Relaxed crystal structures

EuPtIn4 (Cmcm), relaxed in r2SCAN:
{"group": "Cmcm", "cell": {"a": 4.574, "b": 17.025, "c": 7.376}, "sites": [["Eu", "4c", 0, 0.3749, 0.25], ["Pt", "4c", 0, 0.7228, 0.25], ["In", "4a", 0, 0, 0], ["In", "4c", 0, 0.5658, 0.25], ["In", "8f", 0, 0.1836, 0.0473]]}

LaMg2PtIn2 (Cmcm), relaxed in r2SCAN:
{"group": "Cmcm", "cell": {"a": 4.487, "b": 17.264, "c": 7.473}, "sites": [["La", "4c", 0, 0.3698, 0.25], ["Pt", "4c", 0, 0.7289, 0.25], ["Mg", "4a", 0, 0, 0], ["Mg", "4c", 0, 0.5763, 0.25], ["In", "8f", 0, 0.1809, 0.0514]]}

Li2EuIrIn2 (Cmcm), relaxed in r2SCAN:
{"group": "Cmcm", "cell": {"a": 4.164, "b": 16.933, "c": 8.055}, "sites": [["Eu", "4c", 0, 0.3672, 0.25], ["Ir", "4c", 0, 0.7415, 0.25], ["Li", "4a", 0, 0, 0], ["Li", "4c", 0, 0.5883, 0.25], ["In", "8f", 0, 0.1815, 0.0573]]}

LaMgPtIn3 (Cmcm), relaxed in r2SCAN:
{"group": "Cmcm", "cell": {"a": 4.602, "b": 17.146, "c": 7.27}, "sites": [["La", "4c", 0, 0.3713, 0.25], ["Pt", "4c", 0, 0.7214, 0.25], ["Mg", "4a", 0, 0, 0], ["In", "4c", 0, 0.5643, 0.25], ["In", "8f", 0, 0.1809, 0.047]]}

YbAuIn4 (Cmcm), relaxed in r2SCAN:
{"group": "Cmcm", "cell": {"a": 4.5, "b": 16.765, "c": 7.687}, "sites": [["Yb", "4c", 0, 0.3725, 0.25], ["Au", "4c", 0, 0.7281, 0.25], ["In", "4a", 0, 0, 0], ["In", "4c", 0, 0.5605, 0.25], ["In", "8f", 0, 0.1777, 0.048]]}

LiLaPtIn3 (Cmcm), no spin, relaxed in r2SCAN:
{"group": "Cmcm", "cell": {"a": 4.499, "b": 17.047, "c": 7.448}, "sites": [["La", "4c", 0, 0.3686, 0.25], ["Pt", "4c", 0, 0.7275, 0.25], ["Li", "4a", 0, 0, 0], ["In", "4c", 0, 0.5664, 0.25], ["In", "8f", 0, 0.1785, 0.05]]}

LaMgIrIn3 (Cmcm), relaxed in r2SCAN:
{"group": "Cmcm", "cell": {"a": 4.507, "b": 17.043, "c": 7.439}, "sites": [["La", "4c", 0, 0.3689, 0.25], ["Ir", "4c", 0, 0.7278, 0.25], ["Mg", "4a", 0, 0, 0], ["In", "4c", 0, 0.5692, 0.25], ["In", "8f", 0, 0.1828, 0.0507]]}

CeMgIrIn3 (Cmcm), relaxed in r2SCAN:
{"group": "Cmcm", "cell": {"a": 4.47, "b": 16.909, "c": 7.447}, "sites": [["Ce", "4c", 0, 0.3663, 0.25], ["Ir", "4c", 0, 0.7287, 0.25], ["Mg", "4a", 0, 0, 0], ["In", "4c", 0, 0.5681, 0.25], ["In", "8f", 0, 0.1815, 0.0503]]}
